Relaxed structures from a DFT study of an adlayer of CH3 on Si-terminated MnP-type RhSi(011) (axes b < a < c)

They can include metastable forms and reference structures, such as a clean host or a free molecule. Learned potentials proposed many of the starting structures, and made any amorphous part.

A slab (C16H48Rh48Si48), relaxed in rev-vdW-DF2 with the first 48 atoms held:
160
Lattice="13.2151 0 0 -5.5688 11.9845 0 0 0 22.5" pbc="T T F"
Si 12.645 1.027 6
Si 5.431 1.414 6
Si 7.949 4.023 6
Si 0.735 4.41 6
Si 3.253 7.019 6
Si 9.255 7.406 6
Si -1.443 10.016 6
Si 4.559 10.403 6
Rh 10.353 0.718 6.726
Rh 1.421 2.201 6.726
Rh 5.657 3.714 6.726
Rh 9.94 5.197 6.726
Rh 0.961 6.71 6.726
Rh 5.244 8.194 6.726
Rh -3.735 9.707 6.726
Rh 0.548 11.19 6.726
Rh 3.475 0.243 6.992
Rh 7.711 1.756 6.992
Rh -1.221 3.239 6.992
Rh 3.015 4.752 6.992
Rh 7.298 6.235 6.992
Rh -1.681 7.748 6.992
Rh 2.602 9.231 6.992
Rh 6.838 10.744 6.992
Si 3.701 2.543 7.718
Si 9.702 2.93 7.718
Si -0.995 5.539 7.718
Si 5.006 5.926 7.718
Si 7.524 8.535 7.718
Si 0.31 8.922 7.718
Si 2.828 11.531 7.718
Si -4.386 11.918 7.718
Si 0.161 2.173 8.795
Si 6.162 2.559 8.795
Si 8.68 5.169 8.795
Si 1.466 5.556 8.795
Si 3.984 8.165 8.795
Si -3.23 8.552 8.795
Si -0.712 11.161 8.795
Si 5.289 11.548 8.795
Rh 6.848 0.35 9.521
Rh 11.084 1.863 9.521
Rh 2.152 3.346 9.521
Rh 6.388 4.859 9.521
Rh -2.544 6.343 9.521
Rh 1.692 7.856 9.521
Rh 5.975 9.339 9.521
Rh -3.004 10.852 9.521
Rh 8.435 2.919 9.706
Rh 4.239 1.419 9.818
Rh -0.476 4.381 9.77
Rh 3.733 5.912 9.751
Rh 8.042 7.376 9.763
Rh -0.956 8.909 9.764
Rh 3.35 10.377 9.766
Rh 7.563 11.899 9.758
Si 9.11 0.716 10.456
Si 1.951 1.059 10.492
Si 4.412 3.741 10.486
Si 10.451 4.061 10.479
Si -0.289 6.705 10.477
Si 5.766 7.054 10.472
Si 8.232 9.698 10.48
Si 1.069 10.06 10.483
Si 11.637 0.789 11.602
Si 0.956 3.377 11.618
Si 6.923 3.75 11.617
Si 9.468 6.377 11.609
Si 2.231 6.798 11.612
Si 4.78 9.367 11.616
Si -2.465 9.791 11.617
Si 5.67 0.393 11.664
Rh 7.701 1.552 12.157
Rh -1.325 3.031 12.317
Rh 2.879 4.586 12.299
Rh 7.185 6.008 12.307
Rh -1.822 7.575 12.313
Rh 2.504 9.043 12.328
Rh 6.714 10.57 12.307
Rh 3.382 0.029 12.369
Rh 0.718 1.118 12.448
Rh 9.228 4.118 12.448
Rh 0.276 5.604 12.444
Rh 4.536 7.105 12.421
Rh 8.795 8.592 12.444
Rh -0.166 10.1 12.449
Rh 4.131 11.579 12.431
Rh 4.999 2.541 12.478
Si 9.815 1.937 13.277
Si 2.768 2.225 13.346
Si 5.114 4.915 13.313
Si -1.953 5.238 13.303
Si 0.444 7.931 13.301
Si 6.567 8.22 13.295
Si -4.259 10.92 13.312
Si 1.89 11.264 13.277
C -0.543 2.401 14.24
C 1.927 5.076 14.202
C 8.005 5.397 14.226
C -2.747 8.058 14.224
C 5.77 11.087 14.21
H 0.041 1.437 14.317
H 8.528 4.4 14.329
H 0.801 5.189 14.299
H 9.343 8.147 14.316
C 3.301 8.519 14.27
H -0.795 10.377 14.316
H 4.647 11.194 14.31
C -1.386 11.342 14.263
H 3.741 7.496 14.372
C 5.893 2.357 14.457
H 4.077 9.234 14.545
H 11.761 0.038 14.581
H 6.234 1.332 14.588
H 6.745 3.02 14.638
H 0.113 3.186 14.622
H 2.357 6.004 14.584
H 8.699 6.163 14.577
H -2.333 8.997 14.592
H 4.832 0.138 14.658
H 11.854 2.232 14.944
H 2.117 4.269 14.908
H 7.188 5.3 14.94
H -2.528 7.263 14.937
H 5.98 10.285 14.919
H 2.509 8.55 15.017
H -2.192 11.148 14.971
C 9.617 1.952 15.183
H 5.105 2.565 15.184
C 4.967 5.099 15.223
C -1.942 5.157 15.221
C 0.371 7.916 15.218
C 6.595 8.171 15.214
C -4.361 10.91 15.23
C 1.858 11.299 15.196
C 2.666 2.157 15.263
H 8.535 2.025 15.366
H -1.601 4.159 15.516
H 3.979 4.74 15.531
H 5.022 6.162 15.486
H 6.942 7.18 15.528
H -0.677 7.804 15.519
H 7.797 10.898 15.516
H 7.555 0.32 15.608
H 3.146 1.22 15.572
H 1.638 2.157 15.647
H 0.724 8.866 15.64
H 7.303 8.904 15.619
H 2.697 10.688 15.561
H 0.929 10.886 15.61
H 9.983 1.045 15.684
H 10.082 2.829 15.652
H 10.288 5.32 15.68
H -1.232 5.874 15.654
H 0.946 7.102 15.681
H 5.614 8.342 15.68
H -3.877 10.04 15.696
H -3.926 11.819 15.663
H 3.213 2.964 15.764
H 5.708 4.56 15.825

A slab (C16H48Rh48Si48), relaxed in rev-vdW-DF2 with the first 48 atoms held:
160
Lattice="13.2151 0 0 -5.5688 11.9845 0 0 0 22.5" pbc="T T F"
Si 12.645 1.027 6
Si 5.431 1.414 6
Si 7.949 4.023 6
Si 0.735 4.41 6
Si 3.253 7.019 6
Si 9.255 7.406 6
Si -1.443 10.016 6
Si 4.559 10.403 6
Rh 10.353 0.718 6.726
Rh 1.421 2.201 6.726
Rh 5.657 3.714 6.726
Rh 9.94 5.197 6.726
Rh 0.961 6.71 6.726
Rh 5.244 8.194 6.726
Rh -3.735 9.707 6.726
Rh 0.548 11.19 6.726
Rh 3.475 0.243 6.992
Rh 7.711 1.756 6.992
Rh -1.221 3.239 6.992
Rh 3.015 4.752 6.992
Rh 7.298 6.235 6.992
Rh -1.681 7.748 6.992
Rh 2.602 9.231 6.992
Rh 6.838 10.744 6.992
Si 3.701 2.543 7.718
Si 9.702 2.93 7.718
Si -0.995 5.539 7.718
Si 5.006 5.926 7.718
Si 7.524 8.535 7.718
Si 0.31 8.922 7.718
Si 2.828 11.531 7.718
Si -4.386 11.918 7.718
Si 0.161 2.173 8.795
Si 6.162 2.559 8.795
Si 8.68 5.169 8.795
Si 1.466 5.556 8.795
Si 3.984 8.165 8.795
Si -3.23 8.552 8.795
Si -0.712 11.161 8.795
Si 5.289 11.548 8.795
Rh 6.848 0.35 9.521
Rh 11.084 1.863 9.521
Rh 2.152 3.346 9.521
Rh 6.388 4.859 9.521
Rh -2.544 6.343 9.521
Rh 1.692 7.856 9.521
Rh 5.975 9.339 9.521
Rh -3.004 10.852 9.521
Rh 4.233 1.389 9.702
Rh -0.467 4.384 9.703
Rh 8.049 7.385 9.713
Rh 8.451 2.942 9.808
Rh 3.739 5.913 9.774
Rh -0.939 8.934 9.816
Rh 3.353 10.377 9.752
Rh 7.581 11.932 9.813
Si 10.477 4.086 10.449
Si 9.099 0.719 10.49
Si 1.965 1.089 10.452
Si 4.409 3.702 10.479
Si -0.295 6.702 10.489
Si 5.766 7.063 10.467
Si 8.234 9.701 10.496
Si 1.093 10.071 10.487
Si 5.611 0.365 11.629
Si 0.903 3.37 11.618
Si 9.432 6.375 11.622
Si 2.21 6.769 11.624
Si 4.775 9.386 11.611
Si 11.597 0.807 11.672
Si 6.904 3.79 11.661
Si -2.481 9.789 11.675
Rh -1.433 3.151 12.148
Rh 3.273 0.147 12.15
Rh 7.104 6.133 12.18
Rh 7.547 1.544 12.348
Rh 2.853 4.533 12.321
Rh 2.491 9.043 12.295
Rh 4.963 2.601 12.429
Rh 0.273 5.607 12.436
Rh 4.482 7.113 12.44
Rh -1.85 7.527 12.358
Rh 6.692 10.557 12.363
Rh 4.09 11.594 12.435
Rh 0.601 1.134 12.467
Rh 9.115 4.132 12.465
Rh 8.795 8.599 12.451
Rh -0.257 10.086 12.474
Si 9.809 1.959 13.303
Si 2.731 2.198 13.302
Si 5.12 4.934 13.274
Si -1.967 5.198 13.304
Si 0.411 7.926 13.338
Si 6.569 8.224 13.285
Si -4.257 10.951 13.315
Si 1.851 11.195 13.326
C 3.38 8.353 14.185
C 6.695 2 14.28
H 0.898 5.005 14.35
C 2.015 4.963 14.27
H 3.942 7.367 14.298
C -2.748 7.909 14.285
H 9.347 8.028 14.334
C 5.818 10.977 14.289
H 4.703 11.099 14.338
C 0.047 1.876 14.434
H 5.577 2.009 14.355
C 8.521 4.907 14.416
C -0.831 10.805 14.448
H 7.44 4.978 14.54
H 12.179 1.911 14.551
H 7.063 2.977 14.589
H 2.403 5.926 14.604
H 4.047 9.124 14.576
H -1.911 10.73 14.568
H -0.542 11.84 14.649
H 6.257 11.907 14.649
H 0.443 2.865 14.678
H 8.952 5.873 14.684
H -2.305 8.827 14.671
H 2.559 8.193 14.882
H 6.997 1.254 15.015
H 2.295 4.194 14.995
H -2.563 7.094 14.99
H 6.016 10.177 15.004
H 0.455 1.136 15.13
H 8.894 4.133 15.095
C 9.92 1.889 15.216
C 3.032 2.057 15.193
C 5.177 4.923 15.192
C -1.674 5.017 15.192
C 6.697 8.054 15.191
H -0.348 10.143 15.172
C -4.17 10.845 15.229
C 2.078 11.136 15.235
H -1.172 4.049 15.334
C 0.425 7.819 15.255
H 3.482 1.068 15.36
H 7.217 7.104 15.382
H 3.762 2.809 15.518
H 2.328 10.11 15.527
H 2.927 11.77 15.516
H 10.333 0.947 15.595
H 8.902 1.996 15.617
H 10.523 2.708 15.625
H 5.532 3.972 15.608
H 4.158 5.099 15.567
H 5.811 5.722 15.588
H -0.993 5.793 15.556
H 0.907 6.911 15.637
H -0.618 7.818 15.597
H 7.308 8.852 15.631
H -3.819 9.871 15.589
H 8.029 11 15.619
H 5.728 8.025 15.709
H 0.909 8.684 15.726
H -3.527 11.62 15.664
H 2.146 2.139 15.834
H 10.641 5.028 15.819
H 1.211 11.446 15.83

A slab (C16H48Rh48Si48), relaxed in rev-vdW-DF2 with the first 48 atoms held:
160
Lattice="13.2151 0 0 -5.5688 11.9845 0 0 0 22.5" pbc="T T F"
Si 12.645 1.027 6
Si 5.431 1.414 6
Si 7.949 4.023 6
Si 0.735 4.41 6
Si 3.253 7.019 6
Si 9.255 7.406 6
Si -1.443 10.016 6
Si 4.559 10.403 6
Rh 10.353 0.718 6.726
Rh 1.421 2.201 6.726
Rh 5.657 3.714 6.726
Rh 9.94 5.197 6.726
Rh 0.961 6.71 6.726
Rh 5.244 8.194 6.726
Rh -3.735 9.707 6.726
Rh 0.548 11.19 6.726
Rh 3.475 0.243 6.992
Rh 7.711 1.756 6.992
Rh -1.221 3.239 6.992
Rh 3.015 4.752 6.992
Rh 7.298 6.235 6.992
Rh -1.681 7.748 6.992
Rh 2.602 9.231 6.992
Rh 6.838 10.744 6.992
Si 3.701 2.543 7.718
Si 9.702 2.93 7.718
Si -0.995 5.539 7.718
Si 5.006 5.926 7.718
Si 7.524 8.535 7.718
Si 0.31 8.922 7.718
Si 2.828 11.531 7.718
Si -4.386 11.918 7.718
Si 0.161 2.173 8.795
Si 6.162 2.559 8.795
Si 8.68 5.169 8.795
Si 1.466 5.556 8.795
Si 3.984 8.165 8.795
Si -3.23 8.552 8.795
Si -0.712 11.161 8.795
Si 5.289 11.548 8.795
Rh 6.848 0.35 9.521
Rh 11.084 1.863 9.521
Rh 2.152 3.346 9.521
Rh 6.388 4.859 9.521
Rh -2.544 6.343 9.521
Rh 1.692 7.856 9.521
Rh 5.975 9.339 9.521
Rh -3.004 10.852 9.521
Rh 8.054 7.379 9.7
Rh 3.35 10.377 9.708
Rh 4.221 1.391 9.76
Rh 8.455 2.943 9.816
Rh -0.469 4.382 9.753
Rh 3.758 5.94 9.811
Rh -0.958 8.908 9.767
Rh 7.56 11.9 9.77
Si 5.787 7.083 10.447
Si 9.1 0.709 10.491
Si 1.941 1.066 10.48
Si 4.407 3.715 10.495
Si 10.487 4.079 10.485
Si -0.289 6.705 10.479
Si 8.231 9.691 10.476
Si 1.066 10.06 10.463
Si 5.644 0.397 11.61
Si 11.614 0.781 11.62
Si 0.967 3.387 11.617
Si 9.435 6.355 11.622
Si 4.734 9.368 11.613
Si -2.479 9.767 11.614
Si 6.913 3.807 11.673
Si 2.212 6.798 11.663
Rh 7.101 6.144 12.143
Rh 2.411 9.135 12.17
Rh 3.366 0.049 12.306
Rh -1.318 3.04 12.3
Rh -1.838 7.542 12.317
Rh 6.681 10.531 12.313
Rh 0.696 1.107 12.446
Rh 7.557 1.565 12.361
Rh 2.873 4.576 12.363
Rh 0.267 5.599 12.43
Rh 8.794 8.601 12.429
Rh -0.209 10.112 12.436
Rh 4.105 11.602 12.448
Rh 4.969 2.607 12.451
Rh 9.144 4.097 12.474
Rh 4.432 7.134 12.467
Si 9.813 1.94 13.342
Si 2.746 2.236 13.31
Si 5.134 4.968 13.313
Si -1.968 5.207 13.317
Si 0.431 7.939 13.271
Si 6.563 8.193 13.295
Si -4.267 10.913 13.298
Si 1.874 11.216 13.284
C -0.464 2.376 14.199
C 5.795 10.953 14.248
C -1.34 11.37 14.205
H 0.093 1.389 14.3
C 6.632 1.965 14.271
H 5.515 2.138 14.32
C 1.996 5.037 14.279
H 0.875 5.103 14.337
C -2.673 8.03 14.256
H -0.777 10.388 14.308
H 4.673 11.032 14.325
C 8.568 4.816 14.448
C 3.86 7.904 14.424
H 9.426 8.002 14.361
H 4.9 0.157 14.586
H 0.21 3.146 14.578
H 7.489 4.737 14.568
H 8.852 5.854 14.643
H 2.394 5.995 14.612
H 2.778 7.933 14.554
H -2.334 9.023 14.552
H 6.209 11.892 14.618
H 7.1 2.861 14.676
H 4.253 8.894 14.669
H 11.937 2.225 14.906
H -2.158 11.221 14.91
H 6.769 1.133 14.965
H 2.24 4.268 15.012
H -2.328 7.303 14.991
H 6.023 10.153 14.958
H 4.274 7.162 15.112
C 2.8 2.15 15.227
H 9.057 4.161 15.174
C 5.222 4.876 15.228
C -1.757 5.165 15.227
C 0.492 7.933 15.189
C 6.859 8.043 15.186
C -4.321 10.918 15.218
C 1.99 11.033 15.188
C 9.801 1.811 15.258
H 7.292 7.045 15.345
H 2.538 10.098 15.372
H 3.201 1.171 15.515
H -1.555 4.133 15.535
H -0.883 5.766 15.506
H 7.604 8.776 15.517
H 7.849 10.837 15.536
H 10.268 0.892 15.636
H 8.751 1.813 15.578
H 3.48 2.907 15.638
H 5.561 3.902 15.601
H 4.207 5.049 15.614
H 0.8 6.968 15.612
H -0.517 8.163 15.561
H 1.165 8.701 15.581
H -3.937 11.862 15.623
H 1.819 2.268 15.71
H 5.873 5.647 15.657
H -3.767 10.088 15.681
H 1.015 10.964 15.693
H 2.569 11.841 15.651
H 10.28 2.665 15.754
H 10.602 5.521 15.81
H 5.974 8.135 15.827

A slab (C18H54Rh48Si48), relaxed in rev-vdW-DF2 with the first 48 atoms held:
168
Lattice="13.2151 0 0 -5.5688 11.9845 0 0 0 22.5" pbc="T T F"
Si 12.645 1.027 6
Si 5.431 1.414 6
Si 7.949 4.023 6
Si 0.735 4.41 6
Si 3.253 7.019 6
Si 9.255 7.406 6
Si -1.443 10.016 6
Si 4.559 10.403 6
Rh 10.353 0.718 6.726
Rh 1.421 2.201 6.726
Rh 5.657 3.714 6.726
Rh 9.94 5.197 6.726
Rh 0.961 6.71 6.726
Rh 5.244 8.194 6.726
Rh -3.735 9.707 6.726
Rh 0.548 11.19 6.726
Rh 3.475 0.243 6.992
Rh 7.711 1.756 6.992
Rh -1.221 3.239 6.992
Rh 3.015 4.752 6.992
Rh 7.298 6.235 6.992
Rh -1.681 7.748 6.992
Rh 2.602 9.231 6.992
Rh 6.838 10.744 6.992
Si 3.701 2.543 7.718
Si 9.702 2.93 7.718
Si -0.995 5.539 7.718
Si 5.006 5.926 7.718
Si 7.524 8.535 7.718
Si 0.31 8.922 7.718
Si 2.828 11.531 7.718
Si -4.386 11.918 7.718
Si 0.161 2.173 8.795
Si 6.162 2.559 8.795
Si 8.68 5.169 8.795
Si 1.466 5.556 8.795
Si 3.984 8.165 8.795
Si -3.23 8.552 8.795
Si -0.712 11.161 8.795
Si 5.289 11.548 8.795
Rh 6.848 0.35 9.521
Rh 11.084 1.863 9.521
Rh 2.152 3.346 9.521
Rh 6.388 4.859 9.521
Rh -2.544 6.343 9.521
Rh 1.692 7.856 9.521
Rh 5.975 9.339 9.521
Rh -3.004 10.852 9.521
Rh 8.422 2.909 9.712
Rh 3.73 5.904 9.718
Rh -0.97 8.902 9.712
Rh 7.553 11.896 9.718
Rh 4.236 1.404 9.813
Rh -0.48 4.375 9.775
Rh 8.059 7.396 9.814
Rh 3.343 10.367 9.775
Si 9.096 0.718 10.493
Si 1.956 1.05 10.466
Si 4.44 3.727 10.459
Si 10.448 4.069 10.476
Si -0.296 6.71 10.493
Si 5.78 7.042 10.466
Si 8.262 9.719 10.459
Si 1.056 10.062 10.477
Si 11.619 0.795 11.589
Si 0.903 3.363 11.617
Si 6.936 3.735 11.625
Si 2.227 6.787 11.588
Si 4.726 9.354 11.618
Si -2.456 9.727 11.625
Si 5.621 0.319 11.667
Si 9.444 6.312 11.667
Rh 7.617 1.468 12.184
Rh 2.89 4.545 12.181
Rh -1.775 7.46 12.185
Rh 6.712 10.537 12.181
Rh 3.325 0.009 12.417
Rh 0.691 1.078 12.364
Rh -1.367 3.022 12.403
Rh 9.271 4.075 12.419
Rh 7.148 6.001 12.418
Rh 4.514 7.07 12.365
Rh 2.456 9.014 12.404
Rh -0.121 10.068 12.42
Rh 4.944 2.517 12.473
Rh 0.298 5.627 12.46
Rh 8.767 8.51 12.473
Rh 4.121 11.618 12.46
Si 2.652 2.247 13.317
Si 5.117 4.874 13.315
Si -1.972 5.273 13.334
Si 6.474 8.239 13.318
Si -4.275 10.867 13.314
Si 1.851 11.265 13.335
Si 10.04 1.783 13.711
Si 0.647 7.774 13.713
H 7.886 3.427 14.005
H -1.506 9.418 14.007
C 2.224 5.069 14.106
C 6.045 11.06 14.105
H 11.967 0.081 14.28
H 1.12 5.064 14.293
H 2.577 6.076 14.279
H 4.941 11.055 14.292
C -0.634 2.814 14.386
C 3.187 8.805 14.387
C -1.584 11.784 14.449
H 6.226 1.446 14.494
C 5.627 2.354 14.502
C 8.658 2.866 14.54
H 0.171 3.536 14.473
C 7.809 5.795 14.451
H 8.898 5.768 14.472
H -3.168 7.44 14.494
C -3.767 8.349 14.502
C -0.734 8.857 14.542
H 3.991 9.527 14.476
H -0.495 11.753 14.469
H -0.218 1.812 14.566
H 3.603 7.802 14.568
H 6.237 3.161 14.9
H 2.628 4.425 14.876
H 7.444 4.884 14.913
H -3.155 9.156 14.899
H 6.448 10.414 14.875
H -1.953 10.876 14.912
H 3.664 0.638 15.057
H 8.107 2.112 15.115
H 7.483 6.631 15.06
H -1.285 8.104 15.117
H 4.773 2.21 15.161
C 2.301 2.304 15.223
H -1.368 3.018 15.162
C 4.896 5.081 15.224
H 8.595 8.207 15.161
C 6.122 8.295 15.224
H 2.452 9.009 15.163
C -4.498 11.075 15.223
H 9.148 3.533 15.258
C -2.002 5.378 15.258
H -0.245 9.523 15.26
C 1.822 11.37 15.259
H 0.49 0.003 15.412
H 4.314 5.992 15.414
H 1.513 3.006 15.495
H 5.334 8.998 15.497
H 7.215 0.404 15.629
H 1.962 1.319 15.552
C 10.453 1.252 15.569
H -1.028 5.057 15.649
H -2.184 6.395 15.627
C 1.06 7.243 15.571
H 5.782 7.31 15.552
H 2.794 11.043 15.649
H 4.353 4.245 15.674
H 10.449 4.734 15.714
H 8.171 10.24 15.672
H 1.055 10.73 15.716
H 9.701 0.503 15.848
H 11.434 0.849 15.828
H 3.179 2.568 15.829
H 5.841 5.176 15.766
H 0.307 6.493 15.849
H 2.041 6.84 15.83
H 6.999 8.557 15.832
H -3.553 11.169 15.766
H 10.283 2.126 16.216
H 0.889 8.116 16.218

A slab (C18H54Rh48Si48), relaxed in rev-vdW-DF2 with the first 48 atoms held:
168
Lattice="13.2151 0 0 -5.5688 11.9845 0 0 0 22.5" pbc="T T F"
Si 12.645 1.027 6
Si 5.431 1.414 6
Si 7.949 4.023 6
Si 0.735 4.41 6
Si 3.253 7.019 6
Si 9.255 7.406 6
Si -1.443 10.016 6
Si 4.559 10.403 6
Rh 10.353 0.718 6.726
Rh 1.421 2.201 6.726
Rh 5.657 3.714 6.726
Rh 9.94 5.197 6.726
Rh 0.961 6.71 6.726
Rh 5.244 8.194 6.726
Rh -3.735 9.707 6.726
Rh 0.548 11.19 6.726
Rh 3.475 0.243 6.992
Rh 7.711 1.756 6.992
Rh -1.221 3.239 6.992
Rh 3.015 4.752 6.992
Rh 7.298 6.235 6.992
Rh -1.681 7.748 6.992
Rh 2.602 9.231 6.992
Rh 6.838 10.744 6.992
Si 3.701 2.543 7.718
Si 9.702 2.93 7.718
Si -0.995 5.539 7.718
Si 5.006 5.926 7.718
Si 7.524 8.535 7.718
Si 0.31 8.922 7.718
Si 2.828 11.531 7.718
Si -4.386 11.918 7.718
Si 0.161 2.173 8.795
Si 6.162 2.559 8.795
Si 8.68 5.169 8.795
Si 1.466 5.556 8.795
Si 3.984 8.165 8.795
Si -3.23 8.552 8.795
Si -0.712 11.161 8.795
Si 5.289 11.548 8.795
Rh 6.848 0.35 9.521
Rh 11.084 1.863 9.521
Rh 2.152 3.346 9.521
Rh 6.388 4.859 9.521
Rh -2.544 6.343 9.521
Rh 1.692 7.856 9.521
Rh 5.975 9.339 9.521
Rh -3.004 10.852 9.521
Rh 8.423 2.91 9.714
Rh 3.73 5.894 9.723
Rh -0.968 8.909 9.717
Rh 3.345 10.368 9.746
Rh 7.555 11.887 9.724
Rh 4.233 1.403 9.823
Rh -0.482 4.368 9.756
Rh 8.055 7.388 9.806
Si -0.296 6.707 10.445
Si 9.113 0.713 10.472
Si 1.957 1.037 10.474
Si 4.426 3.721 10.491
Si 10.45 4.067 10.458
Si 5.777 7.035 10.472
Si 8.258 9.703 10.492
Si 1.055 10.069 10.451
Si 11.622 0.774 11.586
Si 0.909 3.314 11.602
Si 6.899 3.733 11.602
Si 2.23 6.753 11.564
Si 4.753 9.336 11.601
Si -2.535 9.743 11.628
Si 5.611 0.359 11.691
Si 9.436 6.352 11.687
Rh 7.625 1.49 12.177
Rh 2.85 4.543 12.227
Rh 6.701 10.529 12.216
Rh -1.729 7.563 12.251
Rh 2.472 9.032 12.271
Rh 0.693 1.056 12.378
Rh -1.378 3.013 12.357
Rh 9.275 4.113 12.389
Rh 0.267 5.549 12.377
Rh 7.114 5.949 12.397
Rh 4.5 7.07 12.366
Rh -0.162 10.03 12.396
Rh 4.118 11.586 12.427
Rh -2.231 11.973 12.44
Rh 4.906 2.524 12.521
Rh 8.687 8.472 12.536
Si 5.052 4.878 13.333
Si -1.986 5.284 13.302
Si 0.565 7.807 13.288
Si -4.295 10.851 13.326
Si 1.839 11.239 13.262
Si 2.646 2.215 13.365
Si 6.458 8.199 13.373
Si 10.095 1.732 13.63
H 7.487 2.664 13.822
C 2.046 5.095 14.129
C -1.573 8.648 14.138
H -2.476 9.239 14.102
C 5.965 11.013 14.141
H 0.934 5.231 14.247
C 8.442 2.43 14.333
C -0.568 2.825 14.297
C 3.166 8.776 14.26
H 4.853 11.077 14.282
H 11.94 0.002 14.38
H 0.269 3.509 14.353
C 7.613 5.411 14.4
H 2.494 6.047 14.393
H -0.763 9.368 14.381
H 3.993 9.461 14.4
H -0.198 1.803 14.479
H 8.7 5.422 14.515
H 3.53 7.753 14.455
H -0.471 11.583 14.454
C -1.553 11.702 14.461
H 5.941 1.366 14.636
C 5.454 2.336 14.611
H 9.726 7.21 14.556
C 8.984 7.993 14.647
H 7.241 4.44 14.705
H 8.728 3.361 14.834
H 2.286 4.368 14.897
H 6.278 10.314 14.907
H -1.978 10.823 14.934
H 6.14 3.083 15.007
H -1.621 7.942 14.965
H 2.4 9.001 14.994
H 3.791 0.584 15.071
H 8.183 1.709 15.113
H -1.274 3.067 15.086
H 7.195 6.146 15.077
C 4.772 5.103 15.23
C -2.061 5.301 15.229
C 0.695 7.561 15.213
H 8.144 7.595 15.194
H -3.828 8.825 15.22
C -4.505 11.034 15.233
C 1.778 11.294 15.189
C 2.282 2.25 15.276
H 4.589 2.318 15.263
C 6.062 8.249 15.276
H 0.612 0.032 15.428
H 4.322 6.088 15.409
C 10.523 1.365 15.516
H 1.343 2.744 15.524
H -0.065 6.839 15.53
H 1.661 7.178 15.546
H 5.1 8.707 15.507
H 6.996 0.268 15.591
H 2.19 1.223 15.637
H 4.069 4.354 15.602
H 10.454 4.536 15.598
H -2.392 6.26 15.649
H 8.036 10.279 15.645
H 1.102 10.522 15.585
H 2.78 11.106 15.6
H -1.073 5.075 15.655
H 6.01 7.231 15.672
H 9.841 0.565 15.841
H 11.533 1.083 15.822
H 5.673 5.03 15.847
H 0.509 8.496 15.759
H -3.572 10.985 15.805
H 3.056 2.734 15.886
H 6.825 8.776 15.862
H 10.249 2.267 16.089
